Relaxed crystal structures

Ca3SiO4Cl2 (P21/c), relaxed in r2SCAN:
{"group": "P2_1/c", "cell": {"a": 9.806, "b": 6.716, "c": 10.853, "beta": 105.72}, "sites": [["Ca", "4e", 0.0732, 0.2179, 0.388], ["Ca", "4e", 0.3038, 0.7412, 0.4548], ["Ca", "4e", 0.4198, 0.0422, 0.7282], ["Si", "4e", 0.3805, 0.2498, 0.4699], ["O", "4e", 0.2664, 0.0833, 0.8939], ["O", "4e", 0.2793, 0.0695, 0.4957], ["O", "4e", 0.4842, 0.1975, 0.3799], ["O", "4e", 0.4849, 0.1878, 0.1086], ["Cl", "4e", 0.0087, 0.203, 0.6243], ["Cl", "4e", 0.2173, 0.6767, 0.6826]]}

Tb2SiO4Se (Pbcm), relaxed in r2SCAN:
{"group": "Pbcm", "cell": {"a": 6.026, "b": 6.965, "c": 10.8}, "sites": [["Tb", "4c", 0.1079, 0.25, 0], ["Tb", "4d", 0.3691, 0.5302, 0.25], ["Si", "4c", 0.6122, 0.25, 0], ["O", "8e", 0.2254, 0.57, 0.0321], ["O", "8e", 0.4465, 0.239, 0.62], ["Se", "4d", 0.0763, 0.8773, 0.25]]}

BaPbSi2O6 (Cmcm), relaxed in r2SCAN:
{"group": "Cmcm", "cell": {"a": 5.527, "b": 15.481, "c": 7.326}, "sites": [["Ba", "4c", 0, 0.281, 0.25], ["Pb", "4c", 0, 0.5743, 0.25], ["Si", "8f", 0, 0.1043, 0.5298], ["O", "4a", 0, 0, 0], ["O", "4c", 0, 0.876, 0.25], ["O", "16h", 0.2422, 0.1476, 0.0504]]}

BaPbSi2O6 (P21), relaxed in r2SCAN:
{"group": "P2_1", "cell": {"a": 12.038, "b": 4.662, "c": 5.65, "beta": 92.23}, "sites": [["Pb", "2a", 0.3581, 0.22, 0.5149], ["Ba", "2a", 0.1473, 0.8139, 0.0628], ["Si", "2a", 0.4205, 0.7985, 0.0087], ["Si", "2a", 0.0735, 0.3506, 0.5697], ["O", "2a", 0.5416, 0.9591, 0.9936], ["O", "2a", 0.3587, 0.8532, 0.2523], ["O", "2a", 0.3348, 0.8633, 0.7889], ["O", "2a", 0.9558, 0.1958, 0.4723], ["O", "2a", 0.0884, 0.3017, 0.8493], ["O", "2a", 0.1745, 0.265, 0.4048]]}
